Relaxed structures from a DFT study of SiH3SiH adsorbed on Si-terminated PtSi(011) (axes b < a < c)

They can include metastable forms and reference structures, such as a clean host or a free molecule. Learned potentials proposed many of the starting structures, and made any amorphous part.

A slab (H4Pt48Si50), relaxed in rev-vdW-DF2 with the first 48 atoms held:
102
Lattice="13.2958 0 0 -5.9615 11.8844 0 0 0 25" pbc="T T F"
Si 6.135 1.099 6
Si 12.101 1.52 6
Si 1.321 4.07 6
Si 7.286 4.491 6
Si -3.494 7.041 6
Si 2.472 7.462 6
Si 4.988 10.012 6
Si -2.342 10.433 6
Pt 3.877 0.831 6.859
Pt 8.06 2.352 6.859
Pt -0.938 3.802 6.859
Pt 3.245 5.323 6.859
Pt 7.544 6.773 6.859
Pt -1.569 8.294 6.859
Pt 2.729 9.744 6.859
Pt 6.912 11.265 6.859
Pt 10.164 0.376 7.21
Pt 1.167 1.826 7.21
Pt 5.35 3.347 7.21
Pt 9.648 4.797 7.21
Pt 0.535 6.318 7.21
Pt 4.834 7.768 7.21
Pt -4.279 9.289 7.21
Pt 0.019 10.739 7.21
Si 7.906 0.108 8.069
Si 10.422 2.658 8.069
Si 3.091 3.079 8.069
Si 5.607 5.629 8.069
Si -1.723 6.051 8.069
Si 0.793 8.601 8.069
Si 6.758 9.022 8.069
Si -4.021 11.572 8.069
Si 4.608 0.151 9.099
Si 7.124 2.701 9.099
Si -0.206 3.122 9.099
Si 2.31 5.672 9.099
Si 8.275 6.093 9.099
Si -2.505 8.643 9.099
Si 3.461 9.065 9.099
Si 5.977 11.615 9.099
Pt 0.567 0.984 9.958
Pt 4.866 2.433 9.958
Pt 9.049 3.955 9.958
Pt 0.051 5.405 9.958
Pt 4.234 6.926 9.958
Pt 8.533 8.376 9.958
Pt -0.58 9.897 9.958
Pt 3.719 11.347 9.958
Pt 5.79 9.365 10.246
Pt -3.239 10.887 10.235
Pt 6.95 0.472 10.265
Pt 11.17 1.975 10.257
Pt 2.131 3.436 10.295
Pt 6.361 4.943 10.267
Pt -2.68 6.411 10.259
Pt 1.549 7.915 10.267
Si 7.791 10.564 11.027
Si 2.846 1.301 11.128
Si 8.934 1.649 11.112
Si -1.971 4.272 11.127
Si 4.129 4.612 11.132
Si -0.684 7.576 11.111
Si 1.69 10.215 11.123
Si 6.513 7.231 11.157
Si -0.441 1.239 12.287
Si 5.526 1.676 12.295
Si 8.041 4.232 12.302
Si 0.732 4.588 12.306
Si 3.239 7.153 12.3
Si 9.197 7.577 12.303
Si -1.563 10.15 12.269
Si 4.34 10.544 12.265
Pt -3.899 9.903 12.907
Pt 10.519 0.98 13.016
Pt 0.91 6.917 13.037
Pt 5.739 3.99 13.058
Pt 10.025 5.407 13.067
Pt 5.207 8.353 13.075
Pt 6.64 10.819 13.058
Pt 0.386 11.362 13.05
Pt 3.583 0.455 13.215
Pt 7.827 1.915 13.194
Pt 1.507 2.378 13.166
Pt -1.24 3.401 13.211
Pt 3.015 4.847 13.219
Pt -1.786 7.849 13.186
Pt 2.419 9.336 13.206
Pt 7.269 6.43 13.303
Si 1.295 0.038 14.143
Si 3.839 2.72 14.186
Si 9.772 3.133 14.157
Si -0.988 5.699 14.166
Si 4.952 6.123 14.176
Si 7.506 8.8 14.163
Si 0.147 9.088 14.16
Si 2.653 11.64 14.157
Si 8.08 10.361 15.912
H -2.076 10.579 16.382
H -2.929 8.342 16.821
H 6.98 10.696 16.882
Si -3.19 9.802 17.004
H -3.271 10.118 18.463

A slab (H4Pt48Si50), relaxed in rev-vdW-DF2 with the first 48 atoms held:
102
Lattice="13.2958 0 0 -5.9615 11.8844 0 0 0 25" pbc="T T F"
Si 6.135 1.099 6
Si 12.101 1.52 6
Si 1.321 4.07 6
Si 7.286 4.491 6
Si -3.494 7.041 6
Si 2.472 7.462 6
Si 4.988 10.012 6
Si -2.342 10.433 6
Pt 3.877 0.831 6.859
Pt 8.06 2.352 6.859
Pt -0.938 3.802 6.859
Pt 3.245 5.323 6.859
Pt 7.544 6.773 6.859
Pt -1.569 8.294 6.859
Pt 2.729 9.744 6.859
Pt 6.912 11.265 6.859
Pt 10.164 0.376 7.21
Pt 1.167 1.826 7.21
Pt 5.35 3.347 7.21
Pt 9.648 4.797 7.21
Pt 0.535 6.318 7.21
Pt 4.834 7.768 7.21
Pt -4.279 9.289 7.21
Pt 0.019 10.739 7.21
Si 7.906 0.108 8.069
Si 10.422 2.658 8.069
Si 3.091 3.079 8.069
Si 5.607 5.629 8.069
Si -1.723 6.051 8.069
Si 0.793 8.601 8.069
Si 6.758 9.022 8.069
Si -4.021 11.572 8.069
Si 4.608 0.151 9.099
Si 7.124 2.701 9.099
Si -0.206 3.122 9.099
Si 2.31 5.672 9.099
Si 8.275 6.093 9.099
Si -2.505 8.643 9.099
Si 3.461 9.065 9.099
Si 5.977 11.615 9.099
Pt 0.567 0.984 9.958
Pt 4.866 2.433 9.958
Pt 9.049 3.955 9.958
Pt 0.051 5.405 9.958
Pt 4.234 6.926 9.958
Pt 8.533 8.376 9.958
Pt -0.58 9.897 9.958
Pt 3.719 11.347 9.958
Pt 6.951 0.469 10.253
Pt 11.173 1.976 10.269
Pt 2.138 3.445 10.255
Pt 6.363 4.939 10.263
Pt -2.676 6.417 10.268
Pt 1.545 7.911 10.276
Pt 5.806 9.386 10.265
Pt -3.267 10.883 10.264
Si 2.849 1.302 11.115
Si 8.933 1.643 11.122
Si 4.128 4.613 11.114
Si 6.511 7.242 11.117
Si -0.692 7.592 11.121
Si 1.695 10.215 11.129
Si 7.799 10.551 11.118
Si -1.958 4.275 11.152
Si -0.436 1.201 12.291
Si 5.543 1.65 12.289
Si 8.06 4.206 12.285
Si 0.686 4.604 12.288
Si 3.22 7.162 12.286
Si 9.212 7.579 12.274
Si -1.568 10.155 12.279
Si 4.377 10.534 12.288
Pt 10.521 0.949 13.022
Pt 1.556 2.415 13.011
Pt 5.721 3.965 13.04
Pt 5.212 8.356 13.041
Pt -3.899 9.886 13.04
Pt 0.41 11.356 13.044
Pt 10.055 5.407 13.062
Pt 0.881 6.905 13.063
Pt 3.582 0.422 13.196
Pt 7.841 1.918 13.209
Pt 3.009 4.874 13.189
Pt 7.257 6.372 13.19
Pt -1.79 7.901 13.22
Pt 2.417 9.319 13.205
Pt 6.688 10.794 13.195
Pt -1.223 3.329 13.28
Si 1.3 0.15 14.15
Si 3.826 2.714 14.139
Si 9.766 3.166 14.164
Si -1.024 5.805 14.199
Si 4.964 6.112 14.154
Si 7.49 8.655 14.169
Si 0.151 9.111 14.182
Si 2.669 11.624 14.158
Si -0.755 4.006 15.627
H -1.952 3.924 16.531
H 2.257 4.652 16.454
H 1.744 2.278 16.672
Si 1.218 3.663 16.862
H 0.874 3.864 18.303

A slab (H4Pt48Si50), relaxed in rev-vdW-DF2 with the first 48 atoms held:
102
Lattice="13.2958 0 0 -5.9615 11.8844 0 0 0 25" pbc="T T F"
Si 6.135 1.099 6
Si 12.101 1.52 6
Si 1.321 4.07 6
Si 7.286 4.491 6
Si -3.494 7.041 6
Si 2.472 7.462 6
Si 4.988 10.012 6
Si -2.342 10.433 6
Pt 3.877 0.831 6.859
Pt 8.06 2.352 6.859
Pt -0.938 3.802 6.859
Pt 3.245 5.323 6.859
Pt 7.544 6.773 6.859
Pt -1.569 8.294 6.859
Pt 2.729 9.744 6.859
Pt 6.912 11.265 6.859
Pt 10.164 0.376 7.21
Pt 1.167 1.826 7.21
Pt 5.35 3.347 7.21
Pt 9.648 4.797 7.21
Pt 0.535 6.318 7.21
Pt 4.834 7.768 7.21
Pt -4.279 9.289 7.21
Pt 0.019 10.739 7.21
Si 7.906 0.108 8.069
Si 10.422 2.658 8.069
Si 3.091 3.079 8.069
Si 5.607 5.629 8.069
Si -1.723 6.051 8.069
Si 0.793 8.601 8.069
Si 6.758 9.022 8.069
Si -4.021 11.572 8.069
Si 4.608 0.151 9.099
Si 7.124 2.701 9.099
Si -0.206 3.122 9.099
Si 2.31 5.672 9.099
Si 8.275 6.093 9.099
Si -2.505 8.643 9.099
Si 3.461 9.065 9.099
Si 5.977 11.615 9.099
Pt 0.567 0.984 9.958
Pt 4.866 2.433 9.958
Pt 9.049 3.955 9.958
Pt 0.051 5.405 9.958
Pt 4.234 6.926 9.958
Pt 8.533 8.376 9.958
Pt -0.58 9.897 9.958
Pt 3.719 11.347 9.958
Pt -2.688 6.447 10.234
Pt 6.955 0.474 10.268
Pt 11.164 1.948 10.251
Pt 2.145 3.441 10.257
Pt 6.358 4.935 10.258
Pt 1.542 7.902 10.295
Pt 5.807 9.39 10.267
Pt -3.268 10.88 10.264
Si -1.965 4.279 11.02
Si 2.858 1.296 11.11
Si 4.129 4.61 11.127
Si 6.505 7.242 11.111
Si -0.685 7.583 11.131
Si 1.697 10.214 11.132
Si 7.8 10.547 11.123
Si 8.934 1.635 11.162
Si -0.431 1.17 12.263
Si 5.569 1.655 12.303
Si 8.038 4.186 12.305
Si 0.725 4.613 12.288
Si 3.194 7.165 12.306
Si 9.201 7.606 12.27
Si -1.552 10.143 12.295
Si 4.366 10.558 12.301
Pt 10.029 5.407 12.914
Pt 1.547 2.408 13.013
Pt -1.218 3.346 13.033
Pt 5.199 8.369 13.035
Pt -3.886 9.893 13.047
Pt 10.517 0.966 13.086
Pt 5.725 3.956 13.064
Pt 0.419 11.372 13.061
Pt 3.592 0.424 13.192
Pt 3.019 4.87 13.21
Pt 7.245 6.376 13.184
Pt 0.871 6.862 13.171
Pt -1.773 7.859 13.217
Pt 2.404 9.321 13.219
Pt 6.687 10.799 13.208
Pt 7.878 1.952 13.306
Si 1.309 0.157 14.152
Si 3.804 2.709 14.158
Si 9.899 3.235 14.178
Si -1.133 5.62 14.152
Si 4.961 6.126 14.159
Si 7.484 8.657 14.161
Si 0.135 9.101 14.188
Si 2.678 11.624 14.178
Si -2.135 4.325 15.937
H 12.416 1.471 16.504
H 0.719 3.27 16.842
H 10.381 5.21 16.873
Si -0.693 2.839 17.075
H -0.971 2.811 18.543

A slab (H4Pt48Si50), relaxed in rev-vdW-DF2 with the first 48 atoms held:
102
Lattice="13.2958 0 0 -5.9615 11.8844 0 0 0 25" pbc="T T F"
Si 6.135 1.099 6
Si 12.101 1.52 6
Si 1.321 4.07 6
Si 7.286 4.491 6
Si -3.494 7.041 6
Si 2.472 7.462 6
Si 4.988 10.012 6
Si -2.342 10.433 6
Pt 3.877 0.831 6.859
Pt 8.06 2.352 6.859
Pt -0.938 3.802 6.859
Pt 3.245 5.323 6.859
Pt 7.544 6.773 6.859
Pt -1.569 8.294 6.859
Pt 2.729 9.744 6.859
Pt 6.912 11.265 6.859
Pt 10.164 0.376 7.21
Pt 1.167 1.826 7.21
Pt 5.35 3.347 7.21
Pt 9.648 4.797 7.21
Pt 0.535 6.318 7.21
Pt 4.834 7.768 7.21
Pt -4.279 9.289 7.21
Pt 0.019 10.739 7.21
Si 7.906 0.108 8.069
Si 10.422 2.658 8.069
Si 3.091 3.079 8.069
Si 5.607 5.629 8.069
Si -1.723 6.051 8.069
Si 0.793 8.601 8.069
Si 6.758 9.022 8.069
Si -4.021 11.572 8.069
Si 4.608 0.151 9.099
Si 7.124 2.701 9.099
Si -0.206 3.122 9.099
Si 2.31 5.672 9.099
Si 8.275 6.093 9.099
Si -2.505 8.643 9.099
Si 3.461 9.065 9.099
Si 5.977 11.615 9.099
Pt 0.567 0.984 9.958
Pt 4.866 2.433 9.958
Pt 9.049 3.955 9.958
Pt 0.051 5.405 9.958
Pt 4.234 6.926 9.958
Pt 8.533 8.376 9.958
Pt -0.58 9.897 9.958
Pt 3.719 11.347 9.958
Pt 6.951 0.469 10.252
Pt 11.181 1.972 10.267
Pt 2.126 3.442 10.269
Pt 6.353 4.926 10.331
Pt -2.673 6.416 10.27
Pt 1.548 7.914 10.26
Pt 5.808 9.383 10.259
Pt -3.267 10.886 10.26
Si 2.844 1.301 11.107
Si 8.948 1.636 11.107
Si -1.968 4.273 11.121
Si 4.103 4.635 11.109
Si 6.512 7.245 11.134
Si -0.683 7.588 11.118
Si 1.7 10.216 11.117
Si 7.796 10.556 11.121
Si -0.428 1.218 12.291
Si 5.541 1.665 12.274
Si 8.091 4.219 12.271
Si 0.729 4.624 12.269
Si 3.236 7.178 12.284
Si 9.215 7.61 12.3
Si -1.57 10.153 12.287
Si 4.391 10.566 12.291
Pt 0.914 6.931 13.035
Pt 5.221 8.379 13.04
Pt -3.887 9.924 13.033
Pt 0.4 11.362 13.036
Pt 10.553 0.99 13.051
Pt 1.514 2.428 13.092
Pt 5.83 3.964 13.125
Pt 10.051 5.418 13.052
Pt 3.578 0.464 13.202
Pt 7.875 1.903 13.19
Pt -1.215 3.412 13.201
Pt 3.03 4.875 13.198
Pt 7.28 6.404 13.213
Pt -1.78 7.858 13.203
Pt 2.429 9.349 13.197
Pt 6.692 10.815 13.203
Si 4.952 6.141 14.147
Si 1.29 0.159 14.178
Si 3.689 2.731 14.191
Si 9.81 3.16 14.169
Si -0.975 5.705 14.166
Si 7.501 8.687 14.192
Si 0.156 9.1 14.164
Si 2.683 11.628 14.159
Si 5.584 3.177 15.443
H 6.347 1.947 15.827
H 6.604 5.702 17.131
Si 5.498 4.705 17.234
H 4.182 5.401 17.298
H 5.684 3.893 18.478

A slab (H4Pt48Si50), relaxed in rev-vdW-DF2 with the first 48 atoms held:
102
Lattice="13.2958 0 0 -5.9615 11.8844 0 0 0 25" pbc="T T F"
Si 6.135 1.099 6
Si 12.101 1.52 6
Si 1.321 4.07 6
Si 7.286 4.491 6
Si -3.494 7.041 6
Si 2.472 7.462 6
Si 4.988 10.012 6
Si -2.342 10.433 6
Pt 3.877 0.831 6.859
Pt 8.06 2.352 6.859
Pt -0.938 3.802 6.859
Pt 3.245 5.323 6.859
Pt 7.544 6.773 6.859
Pt -1.569 8.294 6.859
Pt 2.729 9.744 6.859
Pt 6.912 11.265 6.859
Pt 10.164 0.376 7.21
Pt 1.167 1.826 7.21
Pt 5.35 3.347 7.21
Pt 9.648 4.797 7.21
Pt 0.535 6.318 7.21
Pt 4.834 7.768 7.21
Pt -4.279 9.289 7.21
Pt 0.019 10.739 7.21
Si 7.906 0.108 8.069
Si 10.422 2.658 8.069
Si 3.091 3.079 8.069
Si 5.607 5.629 8.069
Si -1.723 6.051 8.069
Si 0.793 8.601 8.069
Si 6.758 9.022 8.069
Si -4.021 11.572 8.069
Si 4.608 0.151 9.099
Si 7.124 2.701 9.099
Si -0.206 3.122 9.099
Si 2.31 5.672 9.099
Si 8.275 6.093 9.099
Si -2.505 8.643 9.099
Si 3.461 9.065 9.099
Si 5.977 11.615 9.099
Pt 0.567 0.984 9.958
Pt 4.866 2.433 9.958
Pt 9.049 3.955 9.958
Pt 0.051 5.405 9.958
Pt 4.234 6.926 9.958
Pt 8.533 8.376 9.958
Pt -0.58 9.897 9.958
Pt 3.719 11.347 9.958
Pt 6.957 0.476 10.263
Pt 11.177 1.974 10.262
Pt 2.153 3.445 10.276
Pt 6.353 4.942 10.261
Pt -2.68 6.42 10.282
Pt 1.544 7.916 10.252
Pt 5.81 9.383 10.276
Pt -3.267 10.877 10.253
Si 2.87 1.288 11.117
Si 8.948 1.64 11.123
Si -1.992 4.275 11.125
Si 6.527 7.238 11.12
Si -0.704 7.609 11.117
Si 1.706 10.214 11.124
Si 7.807 10.546 11.128
Si 4.119 4.625 11.198
Si 0.739 4.568 12.206
Si -0.422 1.206 12.288
Si 5.552 1.648 12.287
Si 8.073 4.195 12.303
Si 3.294 7.15 12.274
Si 9.249 7.569 12.291
Si -1.554 10.126 12.306
Si 4.415 10.551 12.3
Pt 0.974 6.905 12.914
Pt 10.557 0.984 13.028
Pt 1.565 2.408 13.001
Pt 5.716 3.973 13.039
Pt -3.869 9.879 13.034
Pt 0.427 11.338 13.044
Pt 10.047 5.378 13.123
Pt 5.246 8.357 13.066
Pt 3.608 0.422 13.206
Pt 7.847 1.901 13.203
Pt -1.219 3.399 13.183
Pt 7.29 6.374 13.202
Pt -1.735 7.823 13.249
Pt 2.467 9.34 13.196
Pt 6.717 10.798 13.215
Pt 2.986 4.887 13.459
Si 0.197 9.075 14.145
Si 1.326 0.162 14.156
Si 3.863 2.691 14.2
Si 9.793 3.119 14.174
Si -0.927 5.686 14.18
Si 5.011 6.137 14.183
Si 7.537 8.661 14.193
Si 2.696 11.638 14.184
Si 1.292 5.495 15.226
H 0.091 2.665 16.106
H 1.598 6.69 16.084
Si 1.048 3.653 16.686
H 2.374 2.987 16.897
H 0.517 4.143 17.998
